Relaxed structures from a DFT study of SiF4 adsorbed on bare amorphous InGaZnO4

They can include metastable forms and reference structures, such as a clean host or a free molecule. Learned potentials proposed many of the starting structures, and made any amorphous part.

A slab (F4Ga12H6In12O51SiZn12), relaxed in r2SCAN+rVV10 with the first 49 atoms held:
98
Lattice="10.829 0 0 0.3179 10.7511 0 0 0 28" pbc="T T F"
H 6.159 1.301 5.038
H 9.985 6.903 5
O 6.706 1.677 5.732
H 1.831 8.44 5.737
O 10.09 6.826 5.95
H 6.772 5.285 6.134
O 8.868 9.608 6.05
O 2.513 8.651 6.381
H 3.297 10.146 6.561
Zn 3.717 7.121 6.902
Zn 6.086 3.032 7.03
O 6.423 4.947 6.963
O 2.601 5.678 7.016
In 7.698 0.346 7.124
Zn 0.766 6.134 7.088
Ga 9.493 8.29 7.071
O 3.888 10.652 7.162
O 5.386 7.717 7.442
O 4.489 2.702 8.114
O 0.259 7.92 8.051
O 1.716 3.176 8.243
Zn 1.709 9.127 8.236
Ga 4.83 9.322 8.173
O 7.258 2.042 8.269
In 2.622 1.39 8.402
H 9.552 5.044 8.396
O 10.501 5.272 8.447
O 8.415 7.617 8.45
O 6.345 10.305 8.376
In 3.377 4.463 8.578
In 6.727 6.307 8.645
O 9.246 10.389 8.787
O 0.994 0.127 8.881
O 3.435 8.629 9.243
In 5.629 1.426 9.6
O 8.09 4.944 9.619
O 4.987 5.459 9.582
Ga 10.218 0.599 9.681
O 9.913 2.411 9.734
Zn 8.079 2.971 9.749
In 10.23 7.105 9.838
In 7.68 9.351 9.783
In 0.573 3.853 9.89
O 3.678 0.929 10.12
O 2.184 5.177 10.183
Zn 4.381 7.154 10.381
O 6.287 7.765 10.385
O 6.467 2.804 10.964
Zn 2.419 8.977 10.968
O 6.588 0.081 10.993
O 8.851 8.277 11.129
O 0.621 8.365 11.058
O 10.41 5.481 11.199
O 1.508 2.443 11.269
Zn 5.721 4.573 11.287
O 9.983 0.247 11.536
Ga 8.689 4.937 11.461
Ga 2.929 1.273 11.838
O 3.283 7.33 11.94
Ga 7.171 7.533 12.1
Ga 10.191 9.198 12.139
In 2.469 5.411 12.201
O 7.171 5.686 12.16
O 2.991 10.211 12.275
O 8.981 3.324 12.377
In 10.673 2.034 12.497
In 6.459 1.245 12.633
O 4.324 4.577 12.629
O 4.404 1.71 12.893
O 5.879 8.429 13.233
Zn 3.98 8.57 13.315
O 8.485 7.961 13.487
O 1.577 1.508 13.652
O 1.334 4.679 13.772
Ga 4.737 3.291 13.886
O 10.777 9.613 13.896
O 6.582 2.916 13.969
Zn 1.913 10.409 13.957
O 7.605 10.723 14.138
Ga 8.309 3.402 14.196
O 9.668 2.032 14.503
O 8.925 5.137 14.506
Ga 7.132 8.992 14.475
Zn 9.127 0.092 14.624
O 2.639 8.804 14.7
Ga 10.763 5.104 14.864
Zn 0.983 8.089 14.903
Ga 8.716 6.942 15.037
In 1.955 2.916 15.116
O 3.846 3.349 15.433
O 10.579 6.851 15.436
O 7.545 7.98 15.934
O 0.195 3.67 15.979
F 0.67 1.339 16.191
F 8.545 3.128 16.26
Si 10.031 2.262 16.357
F 9.217 0.741 16.506
F 10.15 2.425 17.941

A slab (F4Ga12H6In12O51SiZn12), relaxed in r2SCAN+rVV10 with the first 49 atoms held:
98
Lattice="10.829 0 0 0.3179 10.7511 0 0 0 28" pbc="T T F"
H 6.159 1.301 5.038
H 9.985 6.903 5
O 6.706 1.677 5.732
H 1.831 8.44 5.737
O 10.09 6.826 5.95
H 6.772 5.285 6.134
O 8.868 9.608 6.05
O 2.513 8.651 6.381
H 3.297 10.146 6.561
Zn 3.717 7.121 6.902
Zn 6.086 3.032 7.03
O 6.423 4.947 6.963
O 2.601 5.678 7.016
In 7.698 0.346 7.124
Zn 0.766 6.134 7.088
Ga 9.493 8.29 7.071
O 3.888 10.652 7.162
O 5.386 7.717 7.442
O 4.489 2.702 8.114
O 0.259 7.92 8.051
O 1.716 3.176 8.243
Zn 1.709 9.127 8.236
Ga 4.83 9.322 8.173
O 7.258 2.042 8.269
In 2.622 1.39 8.402
H 9.552 5.044 8.396
O 10.501 5.272 8.447
O 8.415 7.617 8.45
O 6.345 10.305 8.376
In 3.377 4.463 8.578
In 6.727 6.307 8.645
O 9.246 10.389 8.787
O 0.994 0.127 8.881
O 3.435 8.629 9.243
In 5.629 1.426 9.6
O 8.09 4.944 9.619
O 4.987 5.459 9.582
Ga 10.218 0.599 9.681
O 9.913 2.411 9.734
Zn 8.079 2.971 9.749
In 10.23 7.105 9.838
In 7.68 9.351 9.783
In 0.573 3.853 9.89
O 3.678 0.929 10.12
O 2.184 5.177 10.183
Zn 4.381 7.154 10.381
O 6.287 7.765 10.385
O 6.467 2.804 10.964
Zn 2.419 8.977 10.968
O 6.588 0.081 10.994
O 8.851 8.277 11.13
O 0.621 8.366 11.058
O 10.41 5.482 11.199
O 1.51 2.445 11.272
Zn 5.722 4.573 11.286
O 9.985 0.248 11.537
Ga 8.69 4.936 11.462
Ga 2.931 1.274 11.838
O 3.284 7.33 11.94
Ga 7.173 7.533 12.1
Ga 10.192 9.199 12.14
In 2.47 5.409 12.201
O 7.172 5.685 12.161
O 2.991 10.212 12.275
O 8.983 3.324 12.378
In 10.675 2.033 12.5
In 6.461 1.244 12.634
O 4.324 4.574 12.629
O 4.406 1.709 12.896
O 5.882 8.43 13.234
Zn 3.982 8.57 13.314
O 8.488 7.959 13.488
O 1.578 1.507 13.656
O 1.335 4.678 13.773
Ga 4.74 3.29 13.887
O 10.777 9.613 13.897
O 6.585 2.914 13.972
Zn 1.915 10.407 13.958
O 7.608 10.722 14.141
Ga 8.312 3.4 14.199
O 9.672 2.031 14.506
O 8.928 5.134 14.511
Ga 7.134 8.99 14.476
Zn 9.13 0.093 14.628
O 2.64 8.802 14.698
Ga 10.765 5.103 14.868
Zn 0.983 8.088 14.901
Ga 8.717 6.939 15.039
In 1.959 2.915 15.118
O 3.85 3.35 15.435
O 10.58 6.85 15.438
O 7.545 7.976 15.935
O 0.199 3.669 15.983
F 0.674 1.339 16.197
F 8.551 3.127 16.265
Si 10.037 2.262 16.362
F 9.222 0.742 16.511
F 10.155 2.425 17.947

A slab (F4Ga12H6In12O51SiZn12), relaxed in r2SCAN+rVV10 with the first 49 atoms held:
98
Lattice="10.829 0 0 0.3179 10.7511 0 0 0 28" pbc="T T F"
H 6.159 1.301 5.038
H 9.985 6.903 5
O 6.706 1.677 5.732
H 1.831 8.44 5.737
O 10.09 6.826 5.95
H 6.772 5.285 6.134
O 8.868 9.608 6.05
O 2.513 8.651 6.381
H 3.297 10.146 6.561
Zn 3.717 7.121 6.902
Zn 6.086 3.032 7.03
O 6.423 4.947 6.963
O 2.601 5.678 7.016
In 7.698 0.346 7.124
Zn 0.766 6.134 7.088
Ga 9.493 8.29 7.071
O 3.888 10.652 7.162
O 5.386 7.717 7.442
O 4.489 2.702 8.114
O 0.259 7.92 8.051
O 1.716 3.176 8.243
Zn 1.709 9.127 8.236
Ga 4.83 9.322 8.173
O 7.258 2.042 8.269
In 2.622 1.39 8.402
H 9.552 5.044 8.396
O 10.501 5.272 8.447
O 8.415 7.617 8.45
O 6.345 10.305 8.376
In 3.377 4.463 8.578
In 6.727 6.307 8.645
O 9.246 10.389 8.787
O 0.994 0.127 8.881
O 3.435 8.629 9.243
In 5.629 1.426 9.6
O 8.09 4.944 9.619
O 4.987 5.459 9.582
Ga 10.218 0.599 9.681
O 9.913 2.411 9.734
Zn 8.079 2.971 9.749
In 10.23 7.105 9.838
In 7.68 9.351 9.783
In 0.573 3.853 9.89
O 3.678 0.929 10.12
O 2.184 5.177 10.183
Zn 4.381 7.154 10.381
O 6.287 7.765 10.385
O 6.467 2.804 10.964
Zn 2.419 8.977 10.968
O 0.573 8.466 10.918
O 6.597 0.095 10.977
O 10.424 5.548 11.202
Zn 5.714 4.573 11.303
O 1.514 2.522 11.434
Ga 8.693 5.005 11.43
O 8.763 8.309 11.359
O 9.991 0.324 11.535
Ga 2.909 1.284 11.787
O 3.179 7.293 11.895
Ga 10.232 9.297 12.053
O 9.002 3.382 12.248
In 2.367 5.349 12.223
O 7.177 5.714 12.186
Ga 7.074 7.563 12.167
O 2.741 10.316 12.252
In 6.363 1.254 12.612
In 10.684 2.067 12.643
O 4.273 4.587 12.594
O 4.321 1.719 12.894
O 5.659 8.544 12.993
Zn 3.835 8.339 13.414
O 1.224 4.669 13.802
O 6.517 2.948 13.895
Ga 4.68 3.325 13.873
O 10.616 9.544 13.86
Ga 8.269 3.341 13.994
O 7.965 7.891 13.952
Zn 1.911 10.409 14.027
O 1.353 1.489 14.058
O 7.431 10.73 14.13
Zn 8.975 0.096 14.366
O 9.385 1.92 14.356
Ga 6.639 9.127 14.444
O 2.453 8.703 14.648
O 8.931 4.899 14.674
Zn 0.765 8.035 14.818
Ga 10.772 5.018 15.139
Ga 8.551 6.663 15.144
F 5.28 6.122 15.211
In 1.951 3.045 15.286
O 3.891 3.335 15.456
O 10.395 6.825 15.459
F 5.611 9.016 15.858
O 0.483 3.861 16.371
Si 6.04 5.984 16.607
O 7.436 6.74 16.552
F 6.261 4.44 16.813
F 5.094 6.507 17.733
